Relaxed structures: Cs4Pb2Cl4IBr3

In Cs4Pb2Cl4IBr3, every Pb atom was replaced by Ge, Sr or Sn. Each began in the structure of Cs4Pb2Cl4IBr3, and the atoms and the lattice relaxed within its symmetry.

Cs4Pb2Cl4IBr3 (Amm2), relaxed in r2SCAN (VASP):
{"group": "Amm2", "cell": {"a": 8.011, "b": 8.011, "c": 18.44}, "sites": [["Br", "2a", 0, 0, 0.1665], ["Br", "2b", 0.5, 0, 0.3367], ["Br", "2b", 0.5, 0, 0.6638], ["Cl", "8f", 0.2508, 0.249, 0.001], ["Cs", "2a", 0, 0, 0.3638], ["Cs", "2a", 0, 0, 0.6275], ["Cs", "2b", 0.5, 0, 0.1391], ["Cs", "2b", 0.5, 0, 0.863], ["I", "2a", 0, 0, 0.8298], ["Pb", "2a", 0, 0, 0.0051], ["Pb", "2b", 0.5, 0, 0.5007]]}

Cs4Ge2Cl4IBr3 (Amm2), unstable to distortion according to a learned potential, relaxed in PBEsol (GPAW):
{"group": "Amm2", "cell": {"a": 7.454, "b": 7.453, "c": 17.882}, "sites": [["Br", "2a", 0, 0, 0.1568], ["Br", "2b", 0.5, 0, 0.3447], ["Br", "2b", 0.5, 0, 0.6561], ["Cl", "8f", 0.2511, 0.2484, 0.0011], ["Cs", "2a", 0, 0, 0.3647], ["Cs", "2a", 0, 0, 0.6295], ["Cs", "2b", 0.5, 0, 0.1395], ["Cs", "2b", 0.5, 0, 0.8639], ["Ge", "2a", 0, 0, 0.0042], ["Ge", "2b", 0.5, 0, 0.5014], ["I", "2a", 0, 0, 0.8347]]}

Cs4Sr2Cl4IBr3 (Amm2), relaxed in PBEsol (GPAW):
{"group": "Amm2", "cell": {"a": 7.897, "b": 7.898, "c": 18.298}, "sites": [["Br", "2a", 0, 0, 0.8322], ["Br", "2b", 0.5, 0, 0.3358], ["Br", "2b", 0.5, 0, 0.6636], ["Cl", "8f", 0.2499, 0.2496, 0.9992], ["Cs", "2a", 0, 0, 0.3705], ["Cs", "2a", 0, 0, 0.6385], ["Cs", "2b", 0.5, 0, 0.1402], ["Cs", "2b", 0.5, 0, 0.858], ["I", "2a", 0, 0, 0.1707], ["Sr", "2a", 0, 0, 0.9941], ["Sr", "2b", 0.5, 0, 0.4996]]}

Cs4Sn2Cl4IBr3 (Amm2), relaxed in PBEsol (GPAW):
{"group": "Amm2", "cell": {"a": 7.793, "b": 7.792, "c": 18.081}, "sites": [["Br", "2a", 0, 0, 0.1651], ["Br", "2b", 0.5, 0, 0.3376], ["Br", "2b", 0.5, 0, 0.6625], ["Cl", "8f", 0.2509, 0.2488, 0.0012], ["Cs", "2a", 0, 0, 0.364], ["Cs", "2a", 0, 0, 0.6277], ["Cs", "2b", 0.5, 0, 0.139], ["Cs", "2b", 0.5, 0, 0.8631], ["I", "2a", 0, 0, 0.8304], ["Sn", "2a", 0, 0, 0.0051], ["Sn", "2b", 0.5, 0, 0.5008]]}
